Relaxed structures from a DFT study of interstitial H in amorphous Ga-Zn oxide (Ga:Zn = 1:1)

They can include metastable forms and reference structures, such as a clean host or a free molecule. Learned potentials proposed many of the starting structures, and made any amorphous part.

A periodic cell (Ga36HO90Zn36, charge +1), relaxed in r2SCAN:
163
Lattice="12.613 0 0 0 12.613 0 0 0 12.613" pbc="T T T"
O 2.584 10.499 0.114
O 10.462 0.603 0.206
Zn 6.113 6.961 0.372
O 12.584 7.463 0.554
O 8.773 10.907 0.674
O 6.551 1.135 0.811
Zn 6.835 3.059 0.842
O 6.983 8.646 1.005
O 0.919 3.193 1.11
O 3.926 0.145 1.172
Zn 9.092 5.221 1.155
Zn 3.96 2.13 1.284
O 11.139 5.11 1.316
Zn 8.946 8.706 1.307
Zn 0.251 1.393 1.43
O 8.564 3.433 1.449
Ga 3.435 9.307 1.376
Zn 9.508 1.787 1.493
Ga 4.431 5.254 1.69
Ga 12.078 11.012 1.667
O 0.815 12.248 1.763
O 5.253 3.584 1.926
Ga 5.642 12.524 1.922
O 5.706 6.466 2.263
Ga 0.476 7.901 2.262
O 2.339 8.111 2.304
O 8.764 6.727 2.391
Ga 8.839 11.434 2.449
O 11.311 2.036 2.452
Zn 2.562 12.28 2.471
Ga 1.908 3.709 2.587
Ga 11.508 3.847 2.6
O 2.877 5.242 2.59
O 4.571 9.822 2.746
Zn 6.547 9.555 2.823
O 12.484 9.568 2.804
O 6.882 11.482 2.769
O 2.791 2.108 2.869
O 10.807 11.523 2.892
O 8.888 0.63 2.986
O 8.784 9.612 3.043
Ga 7.152 6.744 3.379
Zn 10.408 6.44 3.522
O 5.263 0.911 3.561
O 12.361 6.784 3.565
Zn 5.924 3.696 3.747
O 0.443 4.024 3.658
Zn 10.807 0.688 3.821
O 10.29 4.436 3.915
Zn 7.221 0.792 4.011
Zn 2.836 7.293 3.979
O 2.7 11.38 4.114
Ga 3.827 1.751 4.433
O 6.906 8.303 4.395
Ga 11.881 10.427 4.374
O 6.943 5.297 4.506
Ga 4.052 10.246 4.5
Zn 8.535 4.062 4.625
Ga 0.526 5.545 4.731
O 7.292 2.631 4.775
Ga 8.822 8.98 4.798
O 12.404 12.092 5.007
O 4.493 3.407 5.068
O 9.568 7.285 5.052
O 2.195 6.033 5.232
O 3.273 8.732 5.333
O 10.362 10.037 5.274
O 2.548 1.251 5.562
O 10.398 1.665 5.564
Zn 1.686 12.19 5.581
Zn 10.865 3.547 5.708
O 0.296 9.196 5.672
O 5.413 10.594 5.693
O 7.665 12.531 5.736
Zn 3.294 4.65 6.046
O 12.201 4.85 6.145
Zn 6.042 2.678 6.332
H 12.207 9.08 6.335
Zn 6.383 5.681 6.356
Zn 6.406 8.933 6.364
Ga 8.932 0.957 6.523
O 9.27 4.557 6.514
Ga 1.947 9.277 6.539
O 8.204 9.651 6.498
Zn 11.713 0.363 6.601
Ga 9.28 6.423 6.637
Ga 6.088 12.056 6.591
O 5.215 1.072 6.845
Ga 9.756 10.491 6.964
O 7.602 6.946 7.143
O 4.548 5.789 7.208
O 2.133 10.984 7.157
Zn 2.28 1.755 7.387
O 2.405 3.676 7.431
O 9.998 12.254 7.419
O 6.533 4.093 7.511
O 0.443 1.11 7.599
Zn 3.968 7.533 7.741
O 10.774 6.746 7.756
Ga 11.947 5.308 7.883
O 8.471 1.821 8.045
O 2.18 8.203 8.027
Zn 8.388 3.746 8.117
O 5.542 8.576 8.114
O 10.989 9.783 8.13
O 5.996 11.878 8.459
Ga 4.91 0.862 8.74
O 11.274 3.823 8.731
Ga 5.108 4.679 8.71
O 3.092 0.581 8.761
O 0.832 5.808 8.824
Ga 10.702 8.166 8.95
Ga 2.358 11.53 8.935
Zn 12.39 2.145 8.998
Zn 7.066 7.471 8.973
Ga 2.011 4.332 9.054
O 4.827 2.825 9.17
Zn 5.517 10.198 9.26
Zn 9.239 0.633 9.354
Ga 1.157 7.532 9.439
Zn 11.65 11.203 9.541
O 6.242 5.808 9.734
O 9.007 7.836 9.651
O 11.148 0.76 9.851
O 3.498 5.071 9.867
O 1.232 3.007 10.039
O 8.764 4.272 9.985
O 0.897 11.256 10.016
O 12.191 8.249 10.056
O 3.718 10.704 10.076
Ga 10.567 4.195 10.417
O 9.963 10.909 10.474
O 6.797 9.354 10.6
O 5.08 0.788 10.815
O 2.375 7.553 10.812
Zn 8.74 9.468 10.773
Ga 7.237 4.797 10.899
O 8.244 0.297 11.003
Ga 4.692 2.668 10.986
O 11.014 5.834 11.162
Zn 3.126 9.241 11.198
Zn 9.352 6.818 11.368
Ga 11.527 1.385 11.539
Ga 2.974 5.915 11.47
O 6.271 3.415 11.614
O 11.359 3.173 11.669
Ga 6.628 0.321 11.769
Ga 1.433 3.047 11.893
O 1.343 5.082 11.937
Zn 3.955 11.851 11.912
O 0.689 1.107 12.028
Zn 11.738 8.795 11.964
Zn 1.017 11.668 11.966
Ga 9.533 11.871 11.978
O 3.325 2.834 12.181
O 9.808 8.464 12.248
O 7.806 5.943 12.26
Ga 6.166 9.624 12.306
O 12.033 10.622 12.521
O 5.817 11.39 12.502
Ga 12.279 5.71 12.554
O 4.43 5.857 12.565
O 4.53 8.71 12.566

A periodic cell (Ga36HO90Zn36, charge +1), relaxed in HSE06:
163
Lattice="12.613 0 0 0 12.613 0 0 0 12.613" pbc="T T T"
O 2.579 10.504 0.128
O 10.462 0.607 0.2
Zn 6.137 6.942 0.38
O 12.586 7.451 0.561
O 8.781 10.91 0.685
O 6.525 1.139 0.809
Zn 6.826 3.059 0.838
O 6.972 8.648 1
O 0.922 3.185 1.1
O 3.931 0.136 1.187
Zn 9.096 5.212 1.159
Zn 3.964 2.126 1.286
O 11.145 5.099 1.317
Zn 8.932 8.718 1.303
Zn 0.238 1.395 1.419
O 8.558 3.428 1.432
Ga 3.431 9.306 1.386
Zn 9.507 1.789 1.492
Ga 4.428 5.255 1.681
Ga 12.069 11.015 1.673
O 0.798 12.253 1.775
O 5.251 3.59 1.924
Ga 5.64 12.539 1.939
O 5.72 6.445 2.261
Ga 0.471 7.901 2.264
O 2.327 8.124 2.318
O 8.762 6.721 2.393
O 11.307 2.041 2.451
Ga 8.829 11.432 2.455
Zn 2.547 12.276 2.466
Ga 1.904 3.709 2.571
Ga 11.506 3.846 2.605
O 2.87 5.232 2.556
Zn 6.541 9.554 2.821
O 12.47 9.565 2.794
O 4.562 9.798 2.763
O 6.872 11.481 2.762
O 2.79 2.117 2.867
O 10.803 11.52 2.906
O 8.88 0.623 2.979
O 8.784 9.618 3.049
Ga 7.155 6.743 3.382
Zn 10.405 6.429 3.527
O 5.263 0.92 3.566
O 0.445 4.026 3.646
O 12.36 6.781 3.563
Zn 5.913 3.716 3.749
Zn 10.791 0.694 3.812
O 10.288 4.427 3.916
Zn 7.226 0.808 4.023
Zn 2.832 7.343 4.008
O 2.714 11.379 4.109
Ga 3.823 1.764 4.425
O 6.91 8.301 4.388
Ga 11.887 10.425 4.366
O 6.94 5.308 4.514
Ga 4.059 10.254 4.508
Zn 8.527 4.076 4.644
Ga 0.532 5.543 4.717
O 7.281 2.648 4.764
Ga 8.829 8.966 4.791
O 12.42 12.071 5.01
O 4.485 3.412 5.065
O 9.558 7.269 5.051
O 2.2 6.029 5.206
O 10.402 9.971 5.282
O 3.287 8.75 5.361
O 2.566 1.239 5.561
O 10.394 1.663 5.557
O 0.337 9.17 5.632
Zn 1.702 12.181 5.575
Zn 10.871 3.55 5.705
O 5.415 10.618 5.696
O 7.656 12.555 5.75
Zn 3.293 4.661 6.056
O 12.211 4.858 6.137
H 12.22 8.953 6.225
Zn 6.032 2.684 6.32
Zn 6.395 5.683 6.372
Zn 6.417 8.969 6.361
Ga 8.953 0.939 6.533
O 9.278 4.557 6.518
O 8.221 9.661 6.471
Zn 11.725 0.367 6.58
Ga 9.29 6.419 6.64
Ga 1.946 9.28 6.557
Ga 6.083 12.075 6.602
O 5.218 1.083 6.864
Ga 9.782 10.472 6.949
O 4.555 5.79 7.218
O 7.621 6.941 7.151
O 2.118 10.98 7.171
Zn 2.271 1.762 7.376
O 2.413 3.684 7.442
O 10.022 12.233 7.387
O 6.532 4.086 7.515
O 0.427 1.157 7.577
O 10.787 6.752 7.746
Zn 3.98 7.539 7.744
Ga 11.959 5.314 7.873
O 8.498 1.81 8.046
O 2.182 8.193 8.028
Zn 8.386 3.734 8.116
O 5.554 8.585 8.105
O 10.969 9.782 8.158
O 5.984 11.884 8.462
Ga 4.898 0.866 8.746
O 11.28 3.846 8.731
Ga 5.109 4.677 8.713
O 3.087 0.578 8.755
O 0.838 5.807 8.82
Ga 2.354 11.534 8.944
Zn 12.383 2.157 9
Zn 7.068 7.467 8.968
Ga 10.709 8.158 8.952
Ga 2.014 4.332 9.063
O 4.824 2.83 9.178
Zn 5.515 10.202 9.265
Zn 9.228 0.648 9.385
Ga 1.161 7.524 9.441
Zn 11.632 11.212 9.538
O 6.248 5.8 9.732
O 9.017 7.836 9.651
O 11.142 0.769 9.852
O 3.496 5.072 9.874
O 1.23 3.014 10.046
O 8.766 4.268 9.983
O 0.886 11.266 10.011
O 12.195 8.235 10.055
O 3.707 10.698 10.077
Ga 10.568 4.203 10.412
O 9.944 10.932 10.483
O 6.795 9.356 10.607
O 5.079 0.795 10.814
O 2.376 7.551 10.81
Zn 8.744 9.468 10.768
Ga 7.244 4.792 10.894
O 8.233 0.312 11.029
Ga 4.696 2.67 10.987
O 11.013 5.828 11.175
Zn 3.116 9.243 11.214
Zn 9.357 6.824 11.364
Ga 11.523 1.387 11.536
Ga 2.974 5.917 11.472
O 6.27 3.422 11.609
O 11.346 3.168 11.653
Ga 6.612 0.322 11.774
Ga 1.442 3.044 11.893
O 1.347 5.081 11.942
Zn 3.959 11.84 11.928
O 0.679 1.103 12.025
Zn 11.736 8.783 11.973
Zn 0.994 11.66 11.96
Ga 9.521 11.88 11.989
O 3.329 2.824 12.179
O 9.804 8.467 12.248
O 7.817 5.935 12.251
Ga 6.154 9.62 12.303
O 12.031 10.611 12.534
O 5.819 11.386 12.488
Ga 12.282 5.703 12.559
O 4.428 5.869 12.565
O 4.519 8.725 12.575

A periodic cell (Ga36HO90Zn36, charge -1), relaxed in r2SCAN:
163
Lattice="12.613 0 0 0 12.613 0 0 0 12.613" pbc="T T T"
O 10.358 0.691 0.135
O 2.582 10.444 0.197
Zn 6.102 6.987 0.289
O 12.612 7.474 0.615
O 8.569 10.985 0.565
O 6.489 1.163 0.785
Zn 6.777 3.084 0.852
O 6.988 8.645 1.028
O 0.872 3.183 1.129
Zn 9.061 5.259 1.137
O 3.871 0.135 1.195
Zn 3.884 2.121 1.287
O 11.109 5.101 1.303
Zn 8.95 8.642 1.333
O 8.523 3.475 1.383
Zn 0.236 1.367 1.467
Zn 9.47 1.838 1.479
Ga 3.453 9.239 1.454
Ga 4.442 5.241 1.679
Ga 12.051 10.982 1.771
O 0.819 12.217 1.776
O 5.197 3.539 1.945
Ga 5.611 12.55 1.912
O 5.911 6.273 2.093
Ga 0.54 7.908 2.344
O 11.278 2.047 2.431
O 8.786 6.758 2.385
O 2.385 8.088 2.448
Ga 8.782 11.484 2.35
O 2.854 5.229 2.508
Zn 2.558 12.144 2.501
Ga 1.876 3.721 2.591
Ga 11.511 3.854 2.594
O 6.841 11.495 2.747
O 10.668 11.689 2.669
Zn 6.56 9.57 2.848
O 4.589 9.753 2.828
O 8.763 0.701 2.932
O 2.742 2.118 2.888
O 12.429 9.546 2.881
O 8.792 9.663 2.984
Ga 7.138 6.753 3.365
Zn 10.401 6.433 3.511
O 12.325 6.744 3.522
O 5.228 0.914 3.555
O 0.425 4.041 3.676
Zn 10.684 0.669 3.759
Zn 5.904 3.75 3.757
O 10.275 4.425 3.902
Zn 7.164 0.807 4.027
Zn 3.254 7.125 4.06
O 2.731 11.275 4.15
Ga 3.805 1.772 4.42
H 4.757 6.723 4.393
O 6.994 8.321 4.374
O 6.997 5.298 4.491
Zn 8.536 4.045 4.638
Ga 4.069 10.139 4.605
Ga 0.513 5.603 4.738
Ga 8.892 9.025 4.744
Ga 12.132 10.129 4.672
O 7.257 2.646 4.787
O 9.622 7.323 5.045
O 12.479 11.938 5.017
O 4.471 3.417 5.072
O 10.379 10.15 5.189
O 2.159 6.043 5.254
O 10.395 1.656 5.487
O 2.585 1.19 5.574
Zn 1.737 12.124 5.6
Zn 10.888 3.54 5.685
O 3.378 8.742 5.658
O 0.384 8.9 5.657
O 5.491 10.608 5.691
O 7.655 12.552 5.743
Zn 3.279 4.702 6.042
O 12.181 4.87 6.143
Zn 6.013 2.71 6.345
Zn 6.29 5.739 6.283
Zn 6.492 8.943 6.36
Zn 11.752 0.322 6.499
Ga 8.954 0.966 6.492
O 9.284 4.568 6.503
O 8.282 9.647 6.475
Ga 9.271 6.44 6.604
Ga 1.816 9.252 6.627
Ga 6.091 12.073 6.622
O 5.221 1.091 6.873
Ga 9.832 10.502 6.919
O 7.583 6.946 7.097
O 4.516 5.837 7.226
O 2.022 10.988 7.235
Zn 2.242 1.764 7.366
O 2.443 3.679 7.441
Zn 3.987 7.703 7.412
O 10.027 12.279 7.38
O 0.354 1.299 7.469
O 6.514 4.149 7.488
O 10.725 6.75 7.784
Ga 11.938 5.349 7.873
O 8.498 1.853 8.004
Zn 8.367 3.779 8.091
O 2.224 8.266 8.149
O 5.596 8.614 8.104
O 10.958 9.852 8.203
O 5.953 11.89 8.487
O 11.255 3.876 8.734
Ga 5.082 4.733 8.698
O 3.049 0.581 8.751
Ga 4.867 0.886 8.754
O 0.827 5.819 8.831
Zn 7.064 7.473 8.933
Ga 10.709 8.2 8.934
Zn 12.349 2.193 8.973
Ga 2.335 11.52 8.987
Ga 1.999 4.335 9.051
O 4.825 2.857 9.163
Zn 9.242 0.646 9.314
Zn 5.507 10.193 9.283
Ga 1.171 7.546 9.464
O 8.996 7.888 9.642
Zn 11.638 11.224 9.577
O 6.241 5.828 9.731
O 11.145 0.791 9.827
O 3.478 5.038 9.913
O 1.22 2.999 10.03
O 8.754 4.254 9.982
O 12.18 8.247 10.074
O 3.695 10.703 10.132
O 0.876 11.3 10.09
Ga 10.562 4.231 10.421
O 9.926 10.989 10.481
O 6.795 9.409 10.644
O 5.008 0.829 10.811
Zn 8.745 9.511 10.79
O 8.154 0.368 10.926
Ga 7.231 4.803 10.889
O 2.317 7.55 10.907
Ga 4.636 2.722 10.977
O 10.995 5.86 11.188
Zn 9.348 6.869 11.341
Zn 3.142 9.211 11.257
Ga 11.515 1.399 11.524
Ga 2.933 5.902 11.494
O 11.414 3.198 11.63
O 6.221 3.459 11.618
Ga 6.559 0.354 11.741
Ga 1.363 3.057 11.898
O 1.298 5.073 11.947
Zn 3.896 11.827 11.947
Ga 9.419 11.962 11.943
Zn 11.76 8.788 12.003
O 0.654 1.102 12.06
Zn 0.989 11.642 12.059
O 3.271 2.844 12.185
O 7.818 5.979 12.211
O 9.81 8.498 12.262
Ga 6.206 9.68 12.361
O 5.758 11.428 12.5
Ga 12.264 5.746 12.587
O 4.4 5.868 12.56
O 4.566 8.714 12.611
O 12.036 10.59 12.605

A periodic cell (Ga36HO90Zn36, charge -1), relaxed in HSE06:
163
Lattice="12.613 0 0 0 12.613 0 0 0 12.613" pbc="T T T"
O 4.559 8.725 0.002
O 12.04 10.573 0.028
O 10.356 0.692 0.12
O 2.58 10.449 0.213
Zn 6.115 6.976 0.293
O 12.609 7.464 0.621
O 8.565 10.992 0.56
O 6.467 1.167 0.772
Zn 6.766 3.085 0.842
O 6.978 8.648 1.02
O 0.887 3.177 1.121
Zn 9.063 5.255 1.137
O 3.878 0.129 1.207
Zn 3.885 2.12 1.292
O 11.113 5.096 1.302
Zn 8.933 8.63 1.338
O 8.515 3.475 1.358
Zn 0.231 1.372 1.462
Zn 9.465 1.844 1.454
Ga 3.455 9.232 1.46
Ga 4.442 5.245 1.672
Ga 12.049 10.986 1.8
O 0.805 12.226 1.8
O 5.198 3.551 1.943
Ga 5.612 12.568 1.922
O 5.907 6.275 2.096
Ga 0.537 7.908 2.343
Ga 8.774 11.483 2.341
O 11.269 2.061 2.415
O 8.779 6.753 2.388
O 2.377 8.088 2.442
O 2.854 5.229 2.488
Zn 2.55 12.126 2.493
Ga 1.873 3.731 2.583
Ga 11.505 3.859 2.596
O 6.833 11.498 2.737
O 10.655 11.696 2.674
Zn 6.559 9.573 2.844
O 4.586 9.727 2.838
O 8.743 0.703 2.904
O 2.747 2.141 2.892
O 12.435 9.544 2.895
O 8.79 9.669 2.983
Ga 7.13 6.754 3.368
Zn 10.396 6.427 3.52
O 12.322 6.747 3.521
O 5.229 0.932 3.552
Zn 10.638 0.698 3.73
O 0.422 4.049 3.662
Zn 5.892 3.761 3.762
O 10.27 4.419 3.902
Zn 7.167 0.82 4.035
Zn 3.251 7.123 4.062
O 2.756 11.271 4.145
Ga 3.801 1.781 4.416
H 4.768 6.716 4.392
O 6.999 8.323 4.366
O 6.992 5.306 4.492
Ga 4.077 10.13 4.609
Zn 8.526 4.06 4.654
Ga 0.511 5.605 4.731
Ga 8.896 9.021 4.736
Ga 12.152 10.1 4.693
O 7.249 2.658 4.78
O 9.614 7.319 5.045
O 12.514 11.892 5.047
O 4.465 3.416 5.075
O 2.159 6.027 5.237
O 10.399 10.115 5.189
O 10.389 1.652 5.474
O 2.603 1.175 5.574
Zn 1.769 12.103 5.604
Zn 10.89 3.544 5.682
O 3.389 8.743 5.668
O 0.403 8.877 5.678
O 5.49 10.621 5.693
O 7.648 12.571 5.753
Zn 3.277 4.704 6.057
O 12.183 4.878 6.138
Zn 6.006 2.713 6.338
Zn 6.299 5.738 6.295
Zn 6.5 8.971 6.358
Zn 11.765 0.325 6.471
Ga 8.971 0.949 6.498
O 9.29 4.572 6.503
O 8.292 9.657 6.455
Ga 9.28 6.442 6.605
Ga 1.831 9.241 6.642
Ga 6.087 12.082 6.628
O 5.229 1.095 6.889
Ga 9.846 10.493 6.904
O 7.597 6.94 7.1
O 4.521 5.833 7.237
O 2.037 10.972 7.251
O 0.336 1.333 7.45
Zn 2.228 1.768 7.354
Zn 3.995 7.7 7.428
O 10.046 12.266 7.356
O 2.437 3.683 7.453
O 6.514 4.144 7.492
O 10.731 6.753 7.78
Ga 11.946 5.356 7.866
O 8.522 1.851 7.996
Zn 8.366 3.775 8.087
O 5.607 8.618 8.098
O 2.229 8.252 8.158
O 10.948 9.847 8.205
O 5.941 11.89 8.486
O 3.043 0.578 8.747
O 11.261 3.893 8.733
Ga 5.084 4.731 8.702
Ga 4.855 0.885 8.756
O 0.828 5.818 8.831
Zn 7.067 7.468 8.926
Ga 10.715 8.198 8.933
Zn 12.343 2.202 8.969
Ga 2.336 11.519 8.996
Ga 2 4.335 9.061
O 4.816 2.865 9.164
Zn 9.235 0.678 9.335
Zn 5.508 10.193 9.287
Ga 1.171 7.538 9.468
O 9.006 7.891 9.64
Zn 11.627 11.233 9.562
O 6.247 5.822 9.728
O 11.141 0.799 9.828
O 3.474 5.043 9.917
O 1.214 3.005 10.039
O 8.758 4.255 9.98
O 12.181 8.241 10.072
O 3.686 10.699 10.139
O 0.869 11.306 10.086
Ga 10.564 4.237 10.415
O 9.929 10.988 10.494
O 6.796 9.412 10.649
O 5.018 0.837 10.798
Zn 8.748 9.507 10.795
O 8.148 0.367 10.933
Ga 7.238 4.802 10.883
O 2.313 7.547 10.91
Ga 4.644 2.721 10.974
O 10.997 5.854 11.196
Zn 9.355 6.872 11.332
Zn 3.131 9.211 11.271
Ga 11.516 1.403 11.52
Ga 2.932 5.903 11.495
O 11.397 3.194 11.619
O 6.221 3.468 11.607
Ga 6.552 0.351 11.738
Ga 1.378 3.054 11.899
Ga 9.415 11.964 11.943
O 1.302 5.072 11.953
Zn 11.753 8.781 12.015
Zn 3.898 11.81 11.966
O 0.645 1.097 12.061
Zn 0.959 11.631 12.057
O 3.279 2.832 12.179
O 7.825 5.977 12.201
O 9.804 8.493 12.269
Ga 6.197 9.679 12.357
O 5.76 11.426 12.484
Ga 12.267 5.739 12.588
O 4.398 5.876 12.559

A periodic cell (Ga36HO90Zn36, charge +1), relaxed in r2SCAN:
163
Lattice="12.613 0 0 0 12.613 0 0 0 12.613" pbc="T T T"
O 4.54 8.746 0.023
O 11.996 10.629 0.023
O 10.432 0.655 0.138
O 2.549 10.473 0.154
Zn 6.099 6.966 0.375
O 12.61 7.453 0.529
O 8.646 10.933 0.616
O 6.389 1.207 0.808
Zn 6.772 3.119 0.85
O 6.99 8.638 1.023
O 0.855 3.11 1.083
Zn 9.075 5.274 1.115
O 3.867 0.138 1.205
Zn 4.004 2.138 1.258
O 8.525 3.494 1.345
O 11.12 5.121 1.285
Zn 8.957 8.695 1.316
Zn 0.099 1.332 1.385
Zn 9.443 1.849 1.369
Ga 3.419 9.319 1.435
Ga 4.371 5.288 1.724
Ga 11.977 11.032 1.802
O 0.741 12.254 1.948
Ga 5.602 12.503 1.913
O 5.205 3.607 1.96
Ga 0.437 7.896 2.244
O 5.732 6.425 2.256
O 11.206 2.069 2.384
O 8.759 6.753 2.379
O 2.265 8.25 2.448
Ga 8.762 11.48 2.393
Ga 1.852 3.639 2.53
O 2.757 5.178 2.464
Zn 2.478 12.597 2.546
Ga 11.474 3.857 2.568
O 8.699 0.736 2.841
Zn 6.576 9.536 2.823
O 12.338 9.521 2.826
O 4.581 9.79 2.816
O 6.837 11.464 2.756
O 10.63 11.688 2.813
O 2.782 2.052 2.882
O 8.786 9.641 3.024
Ga 7.151 6.768 3.387
Zn 10.394 6.423 3.505
O 12.337 6.736 3.518
O 5.209 0.839 3.591
O 0.409 3.964 3.64
Zn 10.543 0.777 3.716
Zn 5.903 3.803 3.757
H 2.032 10.567 3.837
O 10.264 4.426 3.898
Zn 7.157 0.853 4.007
O 2.689 11.232 4.105
Zn 2.459 7.699 4.318
O 6.917 8.324 4.404
Ga 3.868 1.799 4.45
O 6.946 5.34 4.534
Zn 8.52 4.083 4.643
Ga 12.176 10.031 4.638
Ga 4.23 10.156 4.594
Ga 0.527 5.508 4.681
O 7.237 2.685 4.753
Ga 8.887 8.978 4.757
O 9.523 7.236 5.022
O 4.472 3.451 5.075
O 12.566 11.771 5.122
O 2.164 6.051 5.203
O 0.898 8.918 5.271
O 10.516 9.851 5.291
O 10.407 1.647 5.489
O 2.652 1.131 5.561
O 3.546 8.739 5.628
Zn 10.875 3.539 5.677
O 5.52 10.665 5.737
O 7.679 12.599 5.712
Zn 1.71 12.164 5.778
Zn 3.288 4.734 6.047
O 12.202 4.843 6.119
Zn 6.047 2.725 6.342
Zn 6.399 5.719 6.381
Zn 6.518 8.947 6.404
O 8.284 9.708 6.424
Zn 11.748 0.293 6.455
Ga 8.992 0.932 6.525
O 9.277 4.548 6.514
Ga 9.294 6.418 6.637
Ga 6.151 12.129 6.64
Ga 1.976 9.263 6.676
O 5.238 1.119 6.874
Ga 9.88 10.438 6.925
O 4.563 5.822 7.214
O 7.628 6.984 7.153
O 2.124 10.962 7.28
O 10.072 12.219 7.331
O 0.427 1.194 7.429
Zn 2.297 1.781 7.355
O 2.431 3.692 7.416
O 6.552 4.121 7.53
Zn 4.059 7.632 7.628
O 10.775 6.74 7.766
Ga 11.966 5.314 7.857
O 8.53 1.798 8.042
Zn 8.405 3.726 8.12
O 2.249 8.19 8.13
O 5.625 8.636 8.143
O 11.006 9.806 8.215
O 6.013 11.927 8.499
O 3.077 0.588 8.74
O 11.278 3.831 8.703
Ga 5.107 4.71 8.717
Ga 4.896 0.896 8.762
O 0.841 5.793 8.828
Zn 12.384 2.146 8.899
Zn 7.093 7.485 8.995
Ga 10.736 8.16 8.961
Ga 2.369 11.543 9.041
Ga 2.015 4.311 9.056
O 4.82 2.849 9.162
Zn 5.547 10.24 9.304
Zn 9.224 0.6 9.381
Ga 1.181 7.503 9.487
Zn 11.636 11.236 9.541
O 6.248 5.83 9.736
O 9.022 7.874 9.657
O 11.165 0.762 9.773
O 3.495 5.037 9.898
O 1.239 2.952 10.005
O 8.765 4.246 9.991
O 12.208 8.225 10.091
O 3.728 10.712 10.144
O 0.878 11.259 10.069
Ga 10.578 4.191 10.396
O 9.905 11.015 10.451
O 6.806 9.413 10.652
O 5.021 0.82 10.816
Zn 8.758 9.507 10.783
Ga 7.242 4.806 10.895
O 2.366 7.534 10.888
O 8.182 0.386 11.028
Ga 4.649 2.713 10.977
O 10.999 5.829 11.15
Zn 3.144 9.215 11.248
Zn 9.361 6.849 11.36
Ga 11.543 1.362 11.464
Ga 2.962 5.882 11.498
O 11.426 3.158 11.608
O 6.23 3.456 11.609
Ga 6.558 0.373 11.776
Ga 1.387 3.019 11.874
O 1.318 5.043 11.919
O 0.666 1.03 12.038
Zn 11.756 8.824 11.99
Zn 0.977 11.602 12.03
Zn 3.902 11.842 11.966
Ga 9.458 11.923 11.98
O 3.288 2.839 12.185
O 7.802 5.985 12.23
O 9.82 8.494 12.252
Ga 6.188 9.669 12.359
Ga 12.273 5.708 12.533
O 5.779 11.431 12.544
O 4.416 5.876 12.588
